Relaxed structures from a DFT study of SiMe3(OEt) adsorbed on hydroxylated monoclinic ZrO2(-111), with 4.5 bridging OH per nm²

They can include metastable forms and reference structures, such as a clean host or a free molecule. Learned potentials proposed many of the starting structures, and made any amorphous part.

A slab (C5H26O79SiZr36), relaxed in r2SCAN+rVV10 with the first 45 atoms held:
147
Lattice="11.9703 0 0 -4.9808 11.1149 0 0 0 34" pbc="T T F"
H 0.136 2.003 5.001
H 6.455 5.707 5.001
H 0.808 9.414 5
H 7.439 2.711 5.131
H 1.79 6.416 5.131
H -3.862 10.115 5.135
O -0.314 2.757 5.399
O 6.005 6.461 5.4
O 0.357 10.167 5.4
O 7.946 3.331 5.665
O 2.297 7.037 5.664
O -3.355 10.739 5.665
O 10.665 0.424 6.316
O 5.014 4.129 6.315
O -0.636 7.834 6.316
O 4.149 0.677 6.63
O 8.146 0.699 6.563
Zr 9.684 2.355 6.648
O -1.501 4.382 6.631
O 2.496 4.404 6.561
Zr 4.033 6.059 6.648
O -3.155 8.109 6.562
O 4.819 8.087 6.63
Zr -1.617 9.764 6.647
Zr 3.741 2.632 7.046
Zr -1.91 6.337 7.046
Zr 4.411 10.042 7.046
Zr 6.226 0.108 7.101
Zr 0.575 3.813 7.1
Zr 6.894 7.518 7.101
O 1.75 2.014 7.175
O 8.07 5.719 7.178
O 2.42 9.424 7.178
Zr 0.501 0.4 7.405
Zr 6.821 4.106 7.405
Zr 1.17 7.811 7.405
O 5.89 2.14 7.743
O 0.24 5.845 7.743
O 6.559 9.55 7.743
O -0.659 2.231 8.026
O 5.661 5.936 8.027
O 0.011 9.641 8.027
O 8.57 3.07 8.241
O 2.919 6.775 8.241
O -2.731 10.48 8.24
O 3.806 3.016 8.991
O -1.843 6.755 8.966
O 4.465 10.43 8.994
O 6.686 0.196 9.331
O 1.032 3.894 9.305
O 7.35 7.616 9.307
O 0.249 0.326 9.543
O 6.555 4.011 9.544
O 0.914 7.732 9.544
Zr -0.095 5.736 9.829
Zr 6.229 9.453 9.841
Zr 5.56 2.028 9.86
O 4.247 0.465 10.008
O -1.412 4.158 9.971
O 4.919 7.881 10
Zr 6.035 6.044 10.147
Zr -0.291 2.343 10.162
Zr 8.62 3.545 10.249
Zr 0.404 9.741 10.211
Zr 2.967 7.294 10.273
Zr -2.674 10.979 10.26
O 9.741 1.721 10.433
O 4.104 5.442 10.444
O -1.546 9.14 10.464
Zr 8.41 0.139 10.616
Zr 2.783 3.871 10.568
Zr -2.884 7.579 10.554
O 8.092 5.582 10.843
O 1.778 1.896 10.892
O 2.466 9.296 10.909
O 7.298 1.987 11.133
O 1.662 5.687 11.057
O -3.994 9.428 11.106
O -1.218 6.486 11.388
O 4.54 2.902 11.471
O 5.225 10.301 11.45
O -0.215 2.883 12.192
O 6.126 6.565 12.183
O 0.483 10.352 12.207
O 2.693 0.001 12.399
O 8.982 3.655 12.383
O 3.401 7.373 12.404
O 8.101 0.036 12.738
O 2.478 3.83 12.688
O -3.185 7.486 12.668
O 0.831 7.634 12.708
Zr 1.528 1.826 13.022
Zr 7.902 5.485 12.975
Zr 2.18 9.137 13.133
Zr 2.045 5.876 13.225
O 0.289 0.221 13.266
Zr 7.741 2.089 13.33
O 6.561 3.942 13.252
Zr -1.051 7.011 13.292
Zr -3.487 9.531 13.316
Zr 4.571 3.36 13.408
Zr 5.286 10.697 13.379
O 9.84 1.542 13.801
O 5.804 1.565 13.841
Zr -1.361 3.561 13.773
O 0.188 5.288 13.834
Zr 5.083 7.278 13.758
O -1.441 8.948 13.805
Zr -0.649 11.03 13.765
O 6.584 8.936 13.891
O 4.049 5.389 14.027
O 3.312 1.85 14.128
O -2.304 5.474 14.079
O 4.085 9.147 14.104
O 6.869 6.282 14.702
O 0.392 2.636 14.764
O 2.092 7.433 14.77
O 1.01 10.016 14.778
O 8.63 3.173 15.018
O -2.616 10.595 15.033
H 7.378 6.926 15.204
H 0.903 3.28 15.265
H 1.904 0.238 15.411
H 8.182 3.941 15.391
H 2.782 7.444 15.442
H 0.83 9.262 15.353
H 5.902 4.428 15.63
H 4.536 3.373 16.143
H 2.098 5.05 16.091
O 4.639 7.085 16.206
H 5.655 8.864 16.191
C 5.241 4.155 16.453
H 3.259 9.418 16.515
C 5.054 8.297 16.903
C 2.476 5.311 17.08
Si 4.31 5.65 17.077
H 5.86 3.713 17.239
H 1.884 6.156 17.437
C 3.865 9.104 17.367
H 2.289 4.463 17.747
H 5.698 8.018 17.738
H 4.211 10.001 17.886
H 3.241 8.534 18.059
C 4.838 5.935 18.849
H 5.918 6.065 18.948
H 4.346 6.78 19.334
H 4.573 5.036 19.413

A slab (C5H26O79SiZr36), relaxed in r2SCAN+rVV10 with the first 45 atoms held:
147
Lattice="11.9703 0 0 -4.9808 11.1149 0 0 0 34" pbc="T T F"
H 0.136 2.003 5.001
H 6.455 5.707 5.001
H 0.808 9.414 5
H 7.439 2.711 5.131
H 1.79 6.416 5.131
H -3.862 10.115 5.135
O -0.314 2.757 5.399
O 6.005 6.461 5.4
O 0.357 10.167 5.4
O 7.946 3.331 5.665
O 2.297 7.037 5.664
O -3.355 10.739 5.665
O 10.665 0.424 6.316
O 5.014 4.129 6.315
O -0.636 7.834 6.316
O 4.149 0.677 6.63
O 8.146 0.699 6.563
Zr 9.684 2.355 6.648
O -1.501 4.382 6.631
O 2.496 4.404 6.561
Zr 4.033 6.059 6.648
O -3.155 8.109 6.562
O 4.819 8.087 6.63
Zr -1.617 9.764 6.647
Zr 3.741 2.632 7.046
Zr -1.91 6.337 7.046
Zr 4.411 10.042 7.046
Zr 6.226 0.108 7.101
Zr 0.575 3.813 7.1
Zr 6.894 7.518 7.101
O 1.75 2.014 7.175
O 8.07 5.719 7.178
O 2.42 9.424 7.178
Zr 0.501 0.4 7.405
Zr 6.821 4.106 7.405
Zr 1.17 7.811 7.405
O 5.89 2.14 7.743
O 0.24 5.845 7.743
O 6.559 9.55 7.743
O -0.659 2.231 8.026
O 5.661 5.936 8.027
O 0.011 9.641 8.027
O 8.57 3.07 8.241
O 2.919 6.775 8.241
O -2.731 10.48 8.24
O 3.807 3.05 8.966
O -1.855 6.725 8.994
O 4.475 10.427 8.99
O 6.682 0.19 9.306
O 1.03 3.91 9.306
O 7.357 7.604 9.33
O 0.235 0.306 9.543
O 6.564 4.027 9.545
O 0.918 7.737 9.544
Zr 5.556 2.031 9.83
Zr -0.091 5.747 9.84
Zr 6.231 9.436 9.856
O 4.238 0.453 9.971
O -1.401 4.176 10.002
O 4.917 7.875 10.008
Zr -0.285 2.339 10.145
Zr 6.054 6.036 10.212
Zr 0.379 9.753 10.163
Zr -2.68 10.955 10.25
Zr 8.617 3.588 10.277
Zr 2.977 7.276 10.26
O 9.755 1.737 10.444
O -1.56 9.131 10.434
O 4.104 5.435 10.464
Zr 8.43 0.168 10.566
Zr 2.766 3.874 10.553
Zr -2.891 7.548 10.617
O 1.772 1.876 10.845
O 8.116 5.59 10.912
O 2.448 9.307 10.893
O 7.311 1.982 11.061
O 1.657 5.724 11.103
O -4.003 9.397 11.132
O 4.433 2.783 11.388
O -1.095 6.597 11.448
O 5.21 10.312 11.463
O -0.192 2.861 12.18
O 6.132 6.646 12.208
O 0.456 10.295 12.192
O 9.049 3.662 12.409
O 3.364 7.412 12.399
O -2.32 11.067 12.385
O 8.132 0.128 12.689
O 2.466 3.782 12.666
O 6.483 3.927 12.718
O -3.199 7.444 12.738
Zr 1.58 1.782 12.98
Zr 2.197 9.238 13.025
Zr 7.83 5.43 13.138
Zr 7.697 2.167 13.236
O 0.244 0.234 13.263
Zr 4.597 3.306 13.292
Zr 2.164 5.827 13.311
O 0.959 7.633 13.263
Zr -3.555 9.497 13.332
Zr -1.034 6.991 13.377
Zr 5.245 10.764 13.392
O 5.833 1.583 13.829
Zr -1.229 3.574 13.757
O 4.208 5.245 13.805
Zr 5 7.324 13.767
O -1.458 8.952 13.795
O 6.474 8.975 13.843
Zr -0.691 10.973 13.773
O 0.262 5.234 13.875
O 9.732 1.675 14.025
O 3.342 1.772 14.084
O -2.235 5.44 14.105
O 3.983 9.262 14.127
O 0.535 2.588 14.698
O 7.747 3.716 14.784
O 6.661 6.31 14.776
O 1.059 10.05 14.764
O 3.027 6.888 15.033
O -2.665 10.577 15.019
H 1.045 3.192 15.245
H 1.565 10.694 15.273
H 1.857 0.22 15.399
H 8.454 3.713 15.44
H 6.497 5.567 15.368
H 2.565 7.645 15.413
H 11.568 0.594 15.725
H 8.4 0.421 15.889
O 10.195 3.384 16.268
H 0.417 5.057 16.328
H -2.019 5.407 16.392
H 7.537 1.861 16.467
C 8.309 1.129 16.716
C 11.341 0.698 16.786
C -1.58 4.623 17.01
Si 9.967 1.908 17.103
H 6.082 10.836 17.194
H 0.298 1.01 17.273
C -0.115 4.89 17.267
H 7.973 0.57 17.596
H 0.353 4.063 17.806
H 9.83 4.567 17.944
H -0.007 5.793 17.873
C 9.954 2.286 18.937
H -1.127 2.813 19.286
H 9.075 2.853 19.251
H 9.92 1.327 19.461

A slab (C5H26O79SiZr36), relaxed in r2SCAN+rVV10 with the first 45 atoms held:
147
Lattice="11.9703 0 0 -4.9808 11.1149 0 0 0 34" pbc="T T F"
H 0.136 2.003 5.001
H 6.455 5.707 5.001
H 0.808 9.414 5
H 7.439 2.711 5.131
H 1.79 6.416 5.131
H -3.862 10.115 5.135
O -0.314 2.757 5.399
O 6.005 6.461 5.4
O 0.357 10.167 5.4
O 7.946 3.331 5.665
O 2.297 7.037 5.664
O -3.355 10.739 5.665
O 10.665 0.424 6.316
O 5.014 4.129 6.315
O -0.636 7.834 6.316
O 4.149 0.677 6.63
O 8.146 0.699 6.563
Zr 9.684 2.355 6.648
O -1.501 4.382 6.631
O 2.496 4.404 6.561
Zr 4.033 6.059 6.648
O -3.155 8.109 6.562
O 4.819 8.087 6.63
Zr -1.617 9.764 6.647
Zr 3.741 2.632 7.046
Zr -1.91 6.337 7.046
Zr 4.411 10.042 7.046
Zr 6.226 0.108 7.101
Zr 0.575 3.813 7.1
Zr 6.894 7.518 7.101
O 1.75 2.014 7.175
O 8.07 5.719 7.178
O 2.42 9.424 7.178
Zr 0.501 0.4 7.405
Zr 6.821 4.106 7.405
Zr 1.17 7.811 7.405
O 5.89 2.14 7.743
O 0.24 5.845 7.743
O 6.559 9.55 7.743
O -0.659 2.231 8.026
O 5.661 5.936 8.027
O 0.011 9.641 8.027
O 8.57 3.07 8.241
O 2.919 6.775 8.241
O -2.731 10.48 8.24
O 3.797 3.016 8.985
O -1.854 6.718 8.99
O 4.468 10.42 8.99
O 6.686 0.195 9.316
O 1.032 3.901 9.316
O 7.357 7.606 9.321
O 0.242 0.314 9.545
O 6.561 4.02 9.546
O 0.91 7.726 9.546
Zr 5.563 2.03 9.842
Zr -0.092 5.737 9.846
Zr 6.233 9.44 9.846
O 4.245 0.465 10.008
O -1.405 4.168 10.016
O 4.916 7.874 10.011
Zr -0.284 2.339 10.168
Zr 6.036 6.045 10.17
Zr 0.388 9.751 10.17
Zr 8.618 3.553 10.263
Zr 2.968 7.266 10.264
Zr -2.68 10.968 10.261
O 9.742 1.723 10.418
O 4.091 5.434 10.421
O -1.558 9.137 10.424
Zr 8.425 0.157 10.587
Zr 2.772 3.867 10.578
Zr -2.874 7.567 10.592
O 1.774 1.877 10.882
O 8.098 5.576 10.887
O 2.443 9.287 10.887
O 7.301 1.992 11.11
O 1.651 5.701 11.108
O -3.996 9.406 11.118
O 4.535 2.886 11.429
O -1.112 6.583 11.447
O 5.218 10.29 11.445
O -0.231 2.827 12.198
O 6.095 6.544 12.194
O 0.452 10.264 12.192
O 8.99 3.646 12.399
O 3.343 7.371 12.399
O -2.308 11.082 12.398
O 8.108 0.049 12.686
O 2.444 3.755 12.683
O -3.212 7.453 12.695
Zr 1.525 1.784 13.023
Zr 7.848 5.481 13.023
Zr 2.191 9.201 13.038
O 0.275 0.178 13.281
Zr 7.756 2.078 13.335
O 6.588 3.889 13.265
Zr 2.118 5.79 13.32
O 0.939 7.575 13.256
Zr -3.527 9.496 13.325
Zr 4.595 3.263 13.366
Zr -1.05 6.963 13.39
Zr 5.274 10.666 13.385
O 5.819 1.51 13.804
O 9.841 1.508 13.816
Zr -1.354 3.528 13.787
O 4.192 5.225 13.789
Zr 4.97 7.242 13.782
O -1.471 8.928 13.767
Zr -0.67 10.97 13.777
O 0.203 5.181 13.871
O 6.521 8.9 13.883
O 3.314 1.776 14.127
O -2.323 5.455 14.114
O 3.999 9.166 14.125
O 1.057 10.023 14.698
O 0.393 2.566 14.774
O 6.716 6.273 14.771
O 8.637 3.133 15.04
O 2.996 6.828 15.044
O -2.615 10.54 15.048
H 0.907 3.231 15.245
H 7.227 6.947 15.234
H 1.919 0.187 15.434
H 8.178 3.891 15.419
H 2.555 7.571 15.478
H 1.21 9.628 15.576
H -0.008 6.558 15.859
H -0.876 8.121 16.07
H 3.202 10.857 16.09
C -0.474 7.239 16.581
H -1.307 6.703 17.042
O 1.811 8.775 17.001
H 3.861 8.694 17.158
C 3.196 10.747 17.175
H 9.119 0.022 17.567
H 7.36 0.235 17.576
H 2.323 5.825 17.569
C 3.035 9.294 17.553
Si 0.804 7.734 17.84
C 1.794 6.268 18.416
H 3.024 9.176 18.643
H 1.146 5.505 18.855
H -0.558 9.495 18.913
H 2.535 6.542 19.171
C 0.04 8.652 19.269
H -0.617 7.997 19.845
H 0.796 9.042 19.955

A slab (C5H26O79SiZr36), relaxed in r2SCAN+rVV10 with the first 45 atoms held:
147
Lattice="11.9703 0 0 -4.9808 11.1149 0 0 0 34" pbc="T T F"
H 0.136 2.003 5.001
H 6.455 5.707 5.001
H 0.808 9.414 5
H 7.439 2.711 5.131
H 1.79 6.416 5.131
H -3.862 10.115 5.135
O -0.314 2.757 5.399
O 6.005 6.461 5.4
O 0.357 10.167 5.4
O 7.946 3.331 5.665
O 2.297 7.037 5.664
O -3.355 10.739 5.665
O 10.665 0.424 6.316
O 5.014 4.129 6.315
O -0.636 7.834 6.316
O 4.149 0.677 6.63
O 8.146 0.699 6.563
Zr 9.684 2.355 6.648
O -1.501 4.382 6.631
O 2.496 4.404 6.561
Zr 4.033 6.059 6.648
O -3.155 8.109 6.562
O 4.819 8.087 6.63
Zr -1.617 9.764 6.647
Zr 3.741 2.632 7.046
Zr -1.91 6.337 7.046
Zr 4.411 10.042 7.046
Zr 6.226 0.108 7.101
Zr 0.575 3.813 7.1
Zr 6.894 7.518 7.101
O 1.75 2.014 7.175
O 8.07 5.719 7.178
O 2.42 9.424 7.178
Zr 0.501 0.4 7.405
Zr 6.821 4.106 7.405
Zr 1.17 7.811 7.405
O 5.89 2.14 7.743
O 0.24 5.845 7.743
O 6.559 9.55 7.743
O -0.659 2.231 8.026
O 5.661 5.936 8.027
O 0.011 9.641 8.027
O 8.57 3.07 8.241
O 2.919 6.775 8.241
O -2.731 10.48 8.24
O 3.796 3.013 8.99
O -1.853 6.714 8.99
O 4.466 10.425 8.985
O 6.682 0.196 9.316
O 1.037 3.9 9.321
O 7.355 7.604 9.316
O 0.241 0.314 9.545
O 6.56 4.021 9.546
O 0.911 7.723 9.546
Zr 5.558 2.031 9.846
Zr -0.087 5.734 9.845
Zr 6.232 9.439 9.843
O 4.245 0.462 10.016
O -1.405 4.169 10.011
O 4.914 7.874 10.008
Zr -0.284 2.34 10.169
Zr 6.038 6.045 10.17
Zr 0.385 9.749 10.168
Zr 8.618 3.561 10.264
Zr 2.969 7.263 10.262
Zr -2.683 10.961 10.263
O 9.741 1.729 10.421
O 4.092 5.431 10.424
O -1.559 9.132 10.417
Zr 8.423 0.161 10.578
Zr 2.776 3.862 10.592
Zr -2.877 7.566 10.587
O 1.777 1.87 10.887
O 8.092 5.581 10.888
O 2.443 9.287 10.882
O 7.301 1.996 11.108
O 1.654 5.7 11.118
O -4.001 9.401 11.11
O 4.538 2.878 11.447
O -1.103 6.585 11.445
O 5.204 10.296 11.429
O -0.226 2.838 12.194
O 6.102 6.559 12.192
O 0.438 10.236 12.198
O 8.992 3.666 12.399
O 3.342 7.377 12.398
O -2.312 11.055 12.399
O 8.093 0.05 12.683
O 2.437 3.747 12.696
O -3.194 7.458 12.687
Zr 1.526 1.774 13.023
Zr 7.84 5.495 13.04
Zr 2.194 9.193 13.024
O 0.267 0.183 13.266
Zr 7.767 2.084 13.32
O 6.588 3.869 13.257
Zr 2.122 5.791 13.325
O 0.944 7.587 13.281
Zr -3.545 9.487 13.335
Zr 4.599 3.257 13.391
Zr -1.047 6.96 13.385
Zr 5.264 10.672 13.366
O 9.841 1.519 13.789
Zr -1.351 3.535 13.782
O 4.179 5.223 13.764
Zr 4.98 7.264 13.778
O -1.46 8.917 13.816
O 6.487 8.919 13.803
Zr -0.686 10.937 13.787
O 5.852 1.474 13.869
O 0.2 5.194 13.882
O 3.326 1.748 14.113
O -2.322 5.459 14.126
O 3.982 9.185 14.128
O 6.706 6.316 14.702
O 0.395 2.568 14.771
O 1.062 9.976 14.774
O 8.641 3.12 15.045
O 3.035 6.833 15.048
O -2.664 10.542 15.04
H 0.905 3.243 15.232
H 1.576 10.64 15.245
H 1.858 0.186 15.418
H 2.588 7.595 15.435
H 8.195 3.858 15.481
H 6.845 5.909 15.577
H 5.604 2.835 15.839
H 4.748 4.406 16.049
H -3.105 7.093 16.122
C 5.135 3.517 16.559
H 4.292 2.987 17.007
O 7.424 5.037 17.013
H 9.47 4.923 17.207
C 8.837 6.987 17.207
H 7.915 2.075 17.549
C 8.646 5.538 17.585
H -2.193 7.362 17.615
H 8.022 7.603 17.591
Si 6.405 3.991 17.832
C 7.382 2.511 18.398
H 8.614 5.424 18.675
H 6.725 1.747 18.821
H 5.036 5.739 18.917
H 8.118 2.769 19.162
C 5.632 4.893 19.267
H 4.971 4.229 19.83
H 6.381 5.274 19.965
